Relaxed structures from a DFT study of Cl at the coincidence interface of Ir(111) with two sheets of graphene

They can include metastable forms and reference structures, such as a clean host or a free molecule. Learned potentials proposed many of the starting structures, and made any amorphous part.

A slab (C64ClIr78), relaxed in r2SCAN+rVV10 with the first 45 atoms held:
143
Lattice="9.4881 2.3477 0 -6.7772 7.0431 0 0 0 30.78" pbc="T T F"
C 3.389 1.554 9.831
C 5.76 2.142 9.831
C 3.05 2.923 9.815
C 1.695 3.314 9.831
C 5.421 3.511 9.815
C 4.066 3.901 9.806
C 6.437 4.489 9.831
C 1.356 4.683 9.834
C 3.727 5.27 9.815
C 2.372 5.661 9.831
C 6.098 5.858 9.834
C 4.743 6.248 9.831
C -2.033 8.207 9.834
C 1.017 0.967 9.86
C 0.678 2.336 9.852
C -0.678 2.728 9.856
C 8.132 2.728 9.86
C -1.017 4.097 9.853
C 7.792 4.097 9.852
C -2.373 4.488 9.854
C 0 5.075 9.854
C -2.712 5.858 9.853
C -4.067 6.249 9.856
C -0.339 6.445 9.853
C -1.695 6.837 9.854
C 2.033 7.031 9.852
C 0.677 7.423 9.856
C -4.405 7.619 9.852
C 4.404 7.618 9.852
C 3.049 8.009 9.86
C 0.338 8.793 9.852
C 2.71 9.379 9.871
Ir -1.356 2.334 13.305
Ir 1.353 2.339 13.306
Ir 4.063 2.337 13.309
Ir 6.775 2.333 13.306
Ir -2.71 4.682 13.305
Ir 0 4.686 13.305
Ir 2.712 4.686 13.309
Ir 5.422 4.681 13.309
Ir -4.069 7.033 13.305
Ir -1.358 7.031 13.305
Ir 1.357 7.033 13.305
Ir 4.069 7.032 13.306
Ir 2.71 9.379 13.304
C 0.04 0.019 6.485
C 2.412 0.606 6.482
C 4.784 1.193 6.48
C -0.299 1.389 6.484
C -1.655 1.78 6.483
C 7.156 1.78 6.483
C 2.073 1.975 6.48
C 0.717 2.367 6.483
C 4.445 2.562 6.477
C 3.089 2.954 6.477
C -1.994 3.149 6.482
C 6.817 3.149 6.481
C -3.349 3.54 6.481
C 5.461 3.54 6.477
C 0.378 3.736 6.482
C -0.977 4.127 6.484
C 2.75 4.323 6.477
C 1.395 4.714 6.48
C -3.688 4.91 6.482
C 5.122 4.91 6.477
C -5.043 5.301 6.483
C 3.767 5.301 6.477
C -1.316 5.497 6.484
C -2.671 5.888 6.483
C 1.056 6.084 6.482
C -0.299 6.475 6.483
C -5.382 6.671 6.484
C 3.428 6.671 6.481
C 2.073 7.062 6.483
C -3.01 7.258 6.482
C -0.638 7.845 6.482
C 1.734 8.432 6.484
Ir 0.001 1.553 15.482
Ir 2.711 1.554 15.476
Ir 5.422 1.554 15.476
Ir -1.355 3.901 15.473
Ir 1.356 3.903 15.473
Ir 4.067 3.902 15.478
Ir 6.778 3.902 15.477
Ir 5.422 6.25 15.475
Ir -5.422 6.25 15.473
Ir -2.713 6.25 15.48
Ir 0 6.251 15.473
Ir 2.712 6.252 15.482
Ir 1.356 8.599 15.475
Ir 1.353 0.776 17.676
Ir -2.709 3.122 17.677
Ir -0.002 3.123 17.678
Ir 2.708 3.122 17.678
Ir 5.422 3.12 17.679
Ir 8.131 3.123 17.68
Ir -4.063 5.468 17.675
Ir -1.354 5.468 17.676
Ir 1.354 5.467 17.677
Ir 4.065 5.466 17.68
Ir -2.709 7.816 17.68
Ir 0 7.813 17.677
Ir 2.709 7.813 17.676
Ir -1.353 2.333 19.907
Ir 1.356 2.333 19.908
Ir 4.068 2.334 19.902
Ir 6.78 2.338 19.902
Ir -2.713 4.688 19.908
Ir 0.001 4.685 19.898
Ir 2.714 4.687 19.907
Ir 5.422 4.685 19.902
Ir -4.072 7.036 19.897
Ir -1.358 7.032 19.907
Ir 1.361 7.033 19.908
Ir 4.074 7.037 19.897
Ir 2.713 9.372 19.897
Ir 0.002 1.579 22.14
Ir 2.713 1.554 22.099
Ir 5.423 1.555 22.1
Ir -1.352 3.904 22.101
Ir 1.354 3.905 22.101
Ir 4.067 3.903 22.101
Ir 6.779 3.902 22.1
Ir -2.69 6.238 22.14
Ir 0 6.247 22.102
Ir 2.691 6.24 22.14
Ir -5.421 6.25 22.095
Ir 5.421 6.251 22.099
Ir 1.357 8.599 22.099
Ir 1.365 0.761 24.273
Ir -2.743 3.098 24.264
Ir 0.007 3.069 24.298
Ir 2.749 3.104 24.264
Ir 5.424 3.121 24.277
Ir 8.133 3.111 24.273
Ir -4.079 5.468 24.273
Ir -1.4 5.491 24.297
Ir 1.4 5.499 24.297
Ir 4.078 5.473 24.274
Ir -2.718 7.823 24.273
Ir 2.719 7.829 24.273
Ir -0.001 7.857 24.265
Cl 0 4.684 26.182

A slab (C64ClIr78), relaxed in r2SCAN+rVV10 with the first 45 atoms held:
143
Lattice="9.4881 2.3477 0 -6.7772 7.0431 0 0 0 30.78" pbc="T T F"
C 3.389 1.554 9.831
C 5.76 2.142 9.831
C 3.05 2.923 9.815
C 1.695 3.314 9.831
C 5.421 3.511 9.815
C 4.066 3.901 9.806
C 6.437 4.489 9.831
C 1.356 4.683 9.834
C 3.727 5.27 9.815
C 2.372 5.661 9.831
C 6.098 5.858 9.834
C 4.743 6.248 9.831
C -2.033 8.207 9.834
C 1.017 0.967 9.86
C 0.678 2.336 9.852
C -0.678 2.728 9.856
C 8.132 2.728 9.86
C -1.017 4.097 9.853
C 7.792 4.097 9.852
C -2.373 4.488 9.854
C 0 5.075 9.854
C -2.712 5.858 9.853
C -4.067 6.249 9.856
C -0.339 6.445 9.853
C -1.695 6.837 9.854
C 2.033 7.031 9.852
C 0.677 7.423 9.856
C -4.405 7.619 9.852
C 4.404 7.618 9.852
C 3.049 8.009 9.86
C 0.338 8.793 9.852
C 2.71 9.379 9.871
Ir -1.356 2.334 13.305
Ir 1.353 2.339 13.306
Ir 4.063 2.337 13.309
Ir 6.775 2.333 13.306
Ir -2.71 4.682 13.305
Ir 0 4.686 13.305
Ir 2.712 4.686 13.309
Ir 5.422 4.681 13.309
Ir -4.069 7.033 13.305
Ir -1.358 7.031 13.305
Ir 1.357 7.033 13.305
Ir 4.069 7.032 13.306
Ir 2.71 9.379 13.304
C -0.377 1.287 6.484
C 1.995 1.873 6.48
C 0.639 2.265 6.482
C 4.367 2.46 6.476
C 3.011 2.852 6.476
C -2.072 3.047 6.481
C 6.739 3.047 6.48
C 5.383 3.438 6.476
C 0.301 3.634 6.481
C -1.055 4.025 6.483
C 7.756 4.025 6.482
C 2.673 4.221 6.476
C 1.317 4.612 6.479
C -3.766 4.808 6.481
C 5.045 4.808 6.476
C 3.689 5.199 6.476
C -1.394 5.395 6.483
C -2.749 5.786 6.482
C 6.061 5.786 6.479
C 0.978 5.982 6.481
C -0.377 6.373 6.482
C -5.46 6.569 6.484
C 3.35 6.569 6.479
C 1.995 6.96 6.481
C -3.088 7.156 6.481
C -4.444 7.547 6.482
C 4.367 7.547 6.482
C -0.716 7.743 6.481
C -2.072 8.134 6.479
C 1.656 8.33 6.483
C 0.301 8.721 6.482
C 2.673 9.308 6.484
Ir -0.001 1.553 15.48
Ir 2.71 1.555 15.475
Ir 5.422 1.554 15.474
Ir -1.353 3.902 15.479
Ir 1.356 3.902 15.476
Ir 4.067 3.903 15.477
Ir 6.778 3.904 15.48
Ir -2.712 6.25 15.473
Ir -5.423 6.251 15.476
Ir 0 6.25 15.474
Ir 2.711 6.252 15.477
Ir 5.422 6.252 15.476
Ir 1.355 8.598 15.476
Ir 1.358 0.774 17.678
Ir -2.712 3.123 17.677
Ir 0.001 3.121 17.677
Ir 2.711 3.12 17.678
Ir 5.42 3.119 17.678
Ir 8.131 3.12 17.678
Ir -4.066 5.471 17.678
Ir -1.357 5.472 17.677
Ir 1.354 5.47 17.676
Ir 4.066 5.468 17.676
Ir -2.712 7.817 17.678
Ir -0.002 7.816 17.678
Ir 2.711 7.818 17.677
Ir -1.355 2.337 19.916
Ir 1.353 2.339 19.9
Ir 4.067 2.337 19.906
Ir 6.78 2.339 19.899
Ir -2.709 4.682 19.899
Ir 0.002 4.685 19.905
Ir 2.712 4.685 19.901
Ir 5.423 4.686 19.905
Ir -4.065 7.033 19.905
Ir -1.355 7.033 19.905
Ir 1.356 7.033 19.902
Ir 4.068 7.033 19.902
Ir 2.711 9.38 19.906
Ir 2.722 1.55 22.128
Ir 0.006 1.556 22.103
Ir 5.411 1.55 22.127
Ir -1.357 3.91 22.102
Ir 1.357 3.902 22.101
Ir 4.064 3.898 22.102
Ir 6.774 3.9 22.102
Ir -5.415 6.253 22.103
Ir -2.711 6.265 22.128
Ir -0.004 6.257 22.103
Ir 2.711 6.251 22.101
Ir 5.423 6.254 22.101
Ir 1.354 8.599 22.102
Ir 1.329 0.771 24.268
Ir -2.709 3.123 24.273
Ir 0.001 3.122 24.273
Ir 2.697 3.145 24.266
Ir 5.434 3.148 24.267
Ir 8.133 3.123 24.273
Ir -4.078 5.447 24.266
Ir -1.338 5.449 24.267
Ir 1.357 5.472 24.273
Ir 4.066 5.47 24.273
Ir -2.71 7.818 24.338
Ir 0.027 7.819 24.266
Ir 2.713 7.816 24.273
Cl -2.711 7.836 26.639

A slab (C64ClIr78), relaxed in r2SCAN+rVV10 with the first 45 atoms held:
143
Lattice="9.4881 2.3477 0 -6.7772 7.0431 0 0 0 30.78" pbc="T T F"
C 3.389 1.554 9.831
C 5.76 2.142 9.831
C 3.05 2.923 9.815
C 1.695 3.314 9.831
C 5.421 3.511 9.815
C 4.066 3.901 9.806
C 6.437 4.489 9.831
C 1.356 4.683 9.834
C 3.727 5.27 9.815
C 2.372 5.661 9.831
C 6.098 5.858 9.834
C 4.743 6.248 9.831
C -2.033 8.207 9.834
C 1.017 0.967 9.86
C 0.678 2.336 9.852
C -0.678 2.728 9.856
C 8.132 2.728 9.86
C -1.017 4.097 9.853
C 7.792 4.097 9.852
C -2.373 4.488 9.854
C 0 5.075 9.854
C -2.712 5.858 9.853
C -4.067 6.249 9.856
C -0.339 6.445 9.853
C -1.695 6.837 9.854
C 2.033 7.031 9.852
C 0.677 7.423 9.856
C -4.405 7.619 9.852
C 4.404 7.618 9.852
C 3.049 8.009 9.86
C 0.338 8.793 9.852
C 2.71 9.379 9.871
Ir -1.356 2.334 13.305
Ir 1.353 2.339 13.306
Ir 4.063 2.337 13.309
Ir 6.775 2.333 13.306
Ir -2.71 4.682 13.305
Ir 0 4.686 13.305
Ir 2.712 4.686 13.309
Ir 5.422 4.681 13.309
Ir -4.069 7.033 13.305
Ir -1.358 7.031 13.305
Ir 1.357 7.033 13.305
Ir 4.069 7.032 13.306
Ir 2.71 9.379 13.304
C -0.263 1.362 6.484
C -1.618 1.754 6.482
C 2.109 1.949 6.479
C 0.754 2.34 6.482
C 4.481 2.536 6.476
C 3.126 2.928 6.476
C -1.957 3.123 6.482
C 6.853 3.123 6.48
C -3.313 3.514 6.48
C 5.498 3.514 6.477
C 0.415 3.71 6.481
C -0.941 4.101 6.483
C 2.787 4.297 6.476
C 1.432 4.688 6.479
C -3.651 4.884 6.481
C 5.159 4.884 6.476
C -5.007 5.275 6.482
C 3.804 5.275 6.476
C -1.279 5.471 6.483
C -2.635 5.862 6.483
C 1.093 6.058 6.481
C -0.263 6.449 6.483
C -5.346 6.645 6.483
C 3.465 6.645 6.48
C -6.701 7.036 6.484
C 2.109 7.036 6.482
C -2.974 7.232 6.481
C -4.329 7.623 6.482
C -0.602 7.819 6.481
C -1.957 8.21 6.479
C 1.77 8.406 6.484
C 0.415 8.797 6.482
Ir 0.001 1.555 15.482
Ir 2.709 1.553 15.475
Ir 5.422 1.553 15.474
Ir -1.355 3.903 15.474
Ir 1.356 3.902 15.472
Ir 4.065 3.902 15.483
Ir 6.778 3.902 15.474
Ir -2.711 6.25 15.475
Ir 0.001 6.249 15.481
Ir -5.422 6.25 15.477
Ir 2.713 6.251 15.476
Ir 5.423 6.25 15.476
Ir 1.357 8.598 15.474
Ir 1.354 0.77 17.68
Ir -2.711 3.118 17.677
Ir -0.002 3.117 17.675
Ir 2.714 3.12 17.675
Ir 5.424 3.12 17.677
Ir 8.131 3.118 17.678
Ir -4.067 5.468 17.679
Ir -1.357 5.47 17.679
Ir 1.354 5.471 17.675
Ir 4.069 5.468 17.68
Ir -2.709 7.817 17.677
Ir -0.001 7.818 17.678
Ir 2.708 7.817 17.678
Ir -1.35 2.337 19.908
Ir 1.363 2.341 19.897
Ir 4.064 2.339 19.908
Ir 6.779 2.336 19.898
Ir -2.708 4.685 19.901
Ir 0.002 4.676 19.896
Ir 2.705 4.688 19.897
Ir 5.42 4.684 19.907
Ir -4.067 7.032 19.902
Ir -1.353 7.028 19.906
Ir 1.356 7.028 19.908
Ir 4.068 7.029 19.902
Ir 2.714 9.382 19.907
Ir -0.02 1.544 22.14
Ir 2.71 1.554 22.099
Ir 5.425 1.556 22.101
Ir -1.354 3.903 22.099
Ir 1.356 3.902 22.094
Ir 4.087 3.889 22.14
Ir 6.778 3.899 22.102
Ir -5.42 6.25 22.101
Ir -2.709 6.249 22.1
Ir 2.712 6.248 22.099
Ir 5.423 6.25 22.1
Ir 0.002 6.273 22.14
Ir 1.354 8.599 22.102
Ir 1.367 0.777 24.274
Ir 0.009 3.133 24.273
Ir 2.698 3.12 24.272
Ir 5.377 3.143 24.297
Ir -2.712 3.161 24.265
Ir 8.177 3.15 24.297
Ir -4.064 5.468 24.278
Ir -1.355 5.458 24.273
Ir 1.365 5.455 24.273
Ir 4.059 5.474 24.273
Ir -2.743 7.793 24.264
Ir 0.007 7.763 24.298
Ir 2.749 7.799 24.264
Cl 6.777 2.334 26.182

A slab (C64ClIr78), relaxed in r2SCAN+rVV10 with the first 45 atoms held:
143
Lattice="9.4881 2.3477 0 -6.7772 7.0431 0 0 0 30.78" pbc="T T F"
C 3.389 1.554 9.831
C 5.76 2.142 9.831
C 3.05 2.923 9.815
C 1.695 3.314 9.831
C 5.421 3.511 9.815
C 4.066 3.901 9.806
C 6.437 4.489 9.831
C 1.356 4.683 9.834
C 3.727 5.27 9.815
C 2.372 5.661 9.831
C 6.098 5.858 9.834
C 4.743 6.248 9.831
C -2.033 8.207 9.834
C 1.017 0.967 9.86
C 0.678 2.336 9.852
C -0.678 2.728 9.856
C 8.132 2.728 9.86
C -1.017 4.097 9.853
C 7.792 4.097 9.852
C -2.373 4.488 9.854
C 0 5.075 9.854
C -2.712 5.858 9.853
C -4.067 6.249 9.856
C -0.339 6.445 9.853
C -1.695 6.837 9.854
C 2.033 7.031 9.852
C 0.677 7.423 9.856
C -4.405 7.619 9.852
C 4.404 7.618 9.852
C 3.049 8.009 9.86
C 0.338 8.793 9.852
C 2.71 9.379 9.871
Ir -1.356 2.334 13.305
Ir 1.353 2.339 13.306
Ir 4.063 2.337 13.309
Ir 6.775 2.333 13.306
Ir -2.71 4.682 13.305
Ir 0 4.686 13.305
Ir 2.712 4.686 13.309
Ir 5.422 4.681 13.309
Ir -4.069 7.033 13.305
Ir -1.358 7.031 13.305
Ir 1.357 7.033 13.305
Ir 4.069 7.032 13.306
Ir 2.71 9.379 13.304
Cl 0.285 3.787 3.625
C -0.002 0.051 6.491
C 2.37 0.638 6.488
C 4.742 1.224 6.479
C -0.339 1.421 6.5
C -1.695 1.812 6.492
C 7.115 1.811 6.481
C 2.03 2.007 6.495
C 0.676 2.397 6.507
C 4.402 2.594 6.476
C 3.047 2.985 6.485
C -2.034 3.181 6.498
C 6.777 3.182 6.48
C -3.389 3.572 6.487
C 5.42 3.573 6.475
C 0.337 3.767 6.5
C -1.02 4.159 6.509
C 2.708 4.355 6.492
C 1.355 4.747 6.505
C -3.729 4.941 6.486
C 5.081 4.941 6.479
C -5.084 5.333 6.483
C 3.725 5.332 6.482
C -1.357 5.527 6.5
C -2.712 5.919 6.49
C 1.016 6.114 6.498
C -0.34 6.506 6.493
C -5.423 6.702 6.487
C 3.387 6.702 6.484
C 2.031 7.093 6.488
C -3.051 7.289 6.483
C -0.679 7.874 6.481
C 1.693 8.463 6.486
Ir 0 1.554 15.476
Ir 2.71 1.554 15.477
Ir 5.422 1.554 15.476
Ir -1.355 3.902 15.475
Ir 1.355 3.902 15.476
Ir 4.066 3.902 15.477
Ir 6.778 3.902 15.477
Ir -2.712 6.25 15.475
Ir -5.422 6.25 15.476
Ir 0 6.251 15.475
Ir 2.711 6.251 15.477
Ir 5.422 6.25 15.476
Ir 1.356 8.598 15.477
Ir 1.355 0.773 17.678
Ir -2.711 3.121 17.677
Ir -0.001 3.121 17.677
Ir 2.71 3.121 17.678
Ir 5.422 3.121 17.678
Ir 8.132 3.121 17.678
Ir -4.067 5.469 17.677
Ir -1.356 5.469 17.677
Ir 1.355 5.469 17.677
Ir 4.066 5.469 17.678
Ir -2.711 7.816 17.677
Ir 0 7.816 17.677
Ir 2.711 7.816 17.678
Ir -1.354 2.337 19.904
Ir 1.357 2.337 19.904
Ir 4.067 2.336 19.904
Ir 6.778 2.336 19.904
Ir -2.71 4.684 19.903
Ir 0.001 4.684 19.903
Ir 2.712 4.684 19.904
Ir 5.423 4.684 19.903
Ir -4.065 7.032 19.904
Ir -1.354 7.032 19.903
Ir 1.357 7.032 19.904
Ir 4.068 7.032 19.904
Ir 2.712 9.38 19.904
Ir 0.001 1.555 22.107
Ir 2.712 1.555 22.107
Ir 5.423 1.555 22.107
Ir -1.355 3.903 22.107
Ir 1.356 3.903 22.107
Ir 4.067 3.903 22.107
Ir 6.778 3.903 22.107
Ir -5.421 6.25 22.107
Ir -2.71 6.25 22.107
Ir 0.001 6.25 22.107
Ir 2.712 6.25 22.107
Ir 5.423 6.251 22.107
Ir 1.356 8.598 22.107
Ir 1.357 0.774 24.275
Ir -2.709 3.121 24.275
Ir 0.001 3.122 24.275
Ir 2.712 3.122 24.275
Ir 5.423 3.122 24.275
Ir 8.134 3.122 24.275
Ir -4.065 5.469 24.275
Ir -1.354 5.469 24.275
Ir 1.357 5.469 24.275
Ir 4.068 5.469 24.275
Ir -2.709 7.817 24.275
Ir 0.001 7.817 24.275
Ir 2.712 7.817 24.275

A slab (C64ClIr78), relaxed in r2SCAN+rVV10 with the first 45 atoms held:
143
Lattice="9.4881 2.3477 0 -6.7772 7.0431 0 0 0 30.78" pbc="T T F"
C 3.389 1.554 9.831
C 5.76 2.142 9.831
C 3.05 2.923 9.815
C 1.695 3.314 9.831
C 5.421 3.511 9.815
C 4.066 3.901 9.806
C 6.437 4.489 9.831
C 1.356 4.683 9.834
C 3.727 5.27 9.815
C 2.372 5.661 9.831
C 6.098 5.858 9.834
C 4.743 6.248 9.831
C -2.033 8.207 9.834
C 1.017 0.967 9.86
C 0.678 2.336 9.852
C -0.678 2.728 9.856
C 8.132 2.728 9.86
C -1.017 4.097 9.853
C 7.792 4.097 9.852
C -2.373 4.488 9.854
C 0 5.075 9.854
C -2.712 5.858 9.853
C -4.067 6.249 9.856
C -0.339 6.445 9.853
C -1.695 6.837 9.854
C 2.033 7.031 9.852
C 0.677 7.423 9.856
C -4.405 7.619 9.852
C 4.404 7.618 9.852
C 3.049 8.009 9.86
C 0.338 8.793 9.852
C 2.71 9.379 9.871
Ir -1.356 2.334 13.305
Ir 1.353 2.339 13.306
Ir 4.063 2.337 13.309
Ir 6.775 2.333 13.306
Ir -2.71 4.682 13.305
Ir 0 4.686 13.305
Ir 2.712 4.686 13.309
Ir 5.422 4.681 13.309
Ir -4.069 7.033 13.305
Ir -1.358 7.031 13.305
Ir 1.357 7.033 13.305
Ir 4.069 7.032 13.306
Ir 2.71 9.379 13.304
Cl -1.219 5.298 3.626
C -0.274 1.377 6.492
C -1.629 1.769 6.494
C 2.098 1.964 6.484
C 0.742 2.356 6.493
C 4.471 2.55 6.477
C 3.114 2.942 6.477
C -1.967 3.138 6.505
C 6.842 3.138 6.485
C -3.323 3.53 6.493
C 5.487 3.529 6.478
C 0.403 3.725 6.505
C -0.951 4.115 6.515
C 2.774 4.312 6.479
C 1.419 4.703 6.494
C -3.662 4.899 6.499
C 5.149 4.9 6.479
C -5.017 5.29 6.489
C 3.792 5.291 6.478
C -1.29 5.486 6.506
C -2.647 5.877 6.509
C 1.08 6.073 6.5
C -0.273 6.464 6.511
C -5.356 6.659 6.488
C 3.454 6.659 6.484
C -6.712 7.051 6.487
C 2.097 7.05 6.49
C -2.984 7.245 6.496
C -4.34 7.637 6.488
C -0.612 7.832 6.498
C -1.968 8.224 6.488
C 1.759 8.42 6.489
C 0.403 8.811 6.49
Ir 0 1.554 15.477
Ir 2.71 1.554 15.477
Ir 5.422 1.554 15.476
Ir -1.355 3.902 15.475
Ir 1.355 3.903 15.476
Ir 4.066 3.902 15.477
Ir 6.778 3.902 15.477
Ir -2.712 6.25 15.475
Ir -5.422 6.25 15.477
Ir 0 6.251 15.475
Ir 2.711 6.251 15.477
Ir 5.422 6.25 15.476
Ir 1.356 8.598 15.477
Ir 1.355 0.773 17.678
Ir -2.711 3.121 17.677
Ir -0.001 3.121 17.678
Ir 2.71 3.121 17.678
Ir 5.421 3.121 17.678
Ir 8.132 3.121 17.678
Ir -4.067 5.469 17.678
Ir -1.356 5.469 17.677
Ir 1.355 5.469 17.677
Ir 4.066 5.469 17.678
Ir -2.712 7.816 17.677
Ir -0.001 7.816 17.678
Ir 2.71 7.816 17.678
Ir -1.355 2.337 19.904
Ir 1.356 2.337 19.904
Ir 4.067 2.337 19.904
Ir 6.778 2.337 19.904
Ir -2.71 4.684 19.904
Ir 0.001 4.684 19.904
Ir 2.712 4.684 19.904
Ir 5.423 4.684 19.904
Ir -4.066 7.032 19.904
Ir -1.355 7.032 19.904
Ir 1.356 7.032 19.904
Ir 4.067 7.032 19.904
Ir 2.712 9.38 19.904
Ir 0 1.555 22.108
Ir 2.711 1.555 22.107
Ir 5.422 1.555 22.107
Ir -1.355 3.903 22.107
Ir 1.356 3.903 22.107
Ir 4.067 3.903 22.107
Ir 6.777 3.903 22.107
Ir -5.421 6.251 22.108
Ir -2.711 6.251 22.107
Ir 0 6.25 22.107
Ir 2.711 6.25 22.107
Ir 5.422 6.251 22.107
Ir 1.356 8.598 22.108
Ir 1.357 0.774 24.276
Ir -2.71 3.122 24.276
Ir 0.001 3.122 24.276
Ir 2.712 3.122 24.275
Ir 5.423 3.121 24.275
Ir 8.134 3.122 24.276
Ir -4.065 5.469 24.276
Ir -1.354 5.469 24.276
Ir 1.357 5.469 24.276
Ir 4.067 5.469 24.275
Ir -2.71 7.817 24.276
Ir 0.001 7.817 24.276
Ir 2.712 7.817 24.276

A slab (C64ClIr78), relaxed in r2SCAN+rVV10 with the first 45 atoms held:
143
Lattice="9.4881 2.3477 0 -6.7772 7.0431 0 0 0 30.78" pbc="T T F"
C 3.389 1.554 9.831
C 5.76 2.142 9.831
C 3.05 2.923 9.815
C 1.695 3.314 9.831
C 5.421 3.511 9.815
C 4.066 3.901 9.806
C 6.437 4.489 9.831
C 1.356 4.683 9.834
C 3.727 5.27 9.815
C 2.372 5.661 9.831
C 6.098 5.858 9.834
C 4.743 6.248 9.831
C -2.033 8.207 9.834
C 1.017 0.967 9.86
C 0.678 2.336 9.852
C -0.678 2.728 9.856
C 8.132 2.728 9.86
C -1.017 4.097 9.853
C 7.792 4.097 9.852
C -2.373 4.488 9.854
C 0 5.075 9.854
C -2.712 5.858 9.853
C -4.067 6.249 9.856
C -0.339 6.445 9.853
C -1.695 6.837 9.854
C 2.033 7.031 9.852
C 0.677 7.423 9.856
C -4.405 7.619 9.852
C 4.404 7.618 9.852
C 3.049 8.009 9.86
C 0.338 8.793 9.852
C 2.71 9.379 9.871
Ir -1.356 2.334 13.305
Ir 1.353 2.339 13.306
Ir 4.063 2.337 13.309
Ir 6.775 2.333 13.306
Ir -2.71 4.682 13.305
Ir 0 4.686 13.305
Ir 2.712 4.686 13.309
Ir 5.422 4.681 13.309
Ir -4.069 7.033 13.305
Ir -1.358 7.031 13.305
Ir 1.357 7.033 13.305
Ir 4.069 7.032 13.306
Ir 2.71 9.379 13.304
Cl -0.335 1.381 3.613
C 2.315 0.6 6.484
C 4.688 1.187 6.47
C -0.395 1.382 6.494
C 7.061 1.774 6.482
C 1.976 1.969 6.489
C 0.623 2.361 6.5
C 9.433 2.359 6.502
C 4.349 2.555 6.469
C 2.993 2.946 6.474
C -2.089 3.141 6.488
C 6.722 3.143 6.486
C 5.367 3.534 6.473
C 0.284 3.728 6.489
C -1.072 4.12 6.483
C 7.737 4.121 6.498
C 2.655 4.316 6.471
C 1.299 4.707 6.477
C -3.783 4.903 6.474
C 5.028 4.903 6.47
C 3.672 5.295 6.468
C -1.411 5.489 6.473
C -2.767 5.881 6.473
C 6.045 5.881 6.476
C 0.961 6.077 6.475
C -0.394 6.468 6.473
C -5.479 6.664 6.492
C 3.333 6.664 6.475
C 1.977 7.056 6.48
C -3.107 7.251 6.473
C 4.349 7.643 6.48
C -0.732 7.839 6.472
C 1.64 8.426 6.491
Ir 0 1.554 15.476
Ir 2.71 1.554 15.477
Ir 5.422 1.554 15.476
Ir -1.355 3.902 15.475
Ir 1.355 3.903 15.476
Ir 4.066 3.902 15.477
Ir 6.778 3.902 15.477
Ir -2.712 6.25 15.475
Ir -5.422 6.251 15.476
Ir 0 6.251 15.475
Ir 2.711 6.251 15.477
Ir 5.422 6.25 15.476
Ir 1.356 8.598 15.477
Ir 1.355 0.773 17.678
Ir -2.711 3.121 17.677
Ir -0.001 3.121 17.678
Ir 2.71 3.121 17.678
Ir 5.422 3.121 17.678
Ir 8.132 3.121 17.678
Ir -4.067 5.469 17.677
Ir -1.356 5.469 17.677
Ir 1.355 5.469 17.677
Ir 4.066 5.469 17.678
Ir -2.711 7.816 17.677
Ir 0 7.816 17.677
Ir 2.711 7.816 17.678
Ir -1.354 2.337 19.904
Ir 1.356 2.337 19.904
Ir 4.067 2.337 19.904
Ir 6.778 2.337 19.904
Ir -2.71 4.684 19.903
Ir 0.001 4.684 19.903
Ir 2.712 4.684 19.904
Ir 5.423 4.684 19.904
Ir -4.065 7.032 19.904
Ir -1.354 7.032 19.903
Ir 1.357 7.032 19.904
Ir 4.067 7.032 19.904
Ir 2.712 9.38 19.904
Ir 0.001 1.555 22.107
Ir 2.712 1.555 22.107
Ir 5.422 1.555 22.107
Ir -1.355 3.903 22.107
Ir 1.356 3.903 22.107
Ir 4.067 3.903 22.107
Ir 6.778 3.903 22.107
Ir -5.421 6.251 22.107
Ir -2.71 6.251 22.107
Ir 0.001 6.25 22.107
Ir 2.711 6.25 22.107
Ir 5.422 6.251 22.107
Ir 1.356 8.598 22.107
Ir 1.357 0.774 24.275
Ir -2.71 3.122 24.275
Ir 0.001 3.122 24.275
Ir 2.712 3.122 24.275
Ir 5.423 3.122 24.275
Ir 8.134 3.122 24.275
Ir -4.065 5.469 24.275
Ir -1.354 5.469 24.275
Ir 1.357 5.469 24.275
Ir 4.068 5.469 24.275
Ir -2.709 7.817 24.275
Ir 0.001 7.817 24.275
Ir 2.712 7.817 24.275
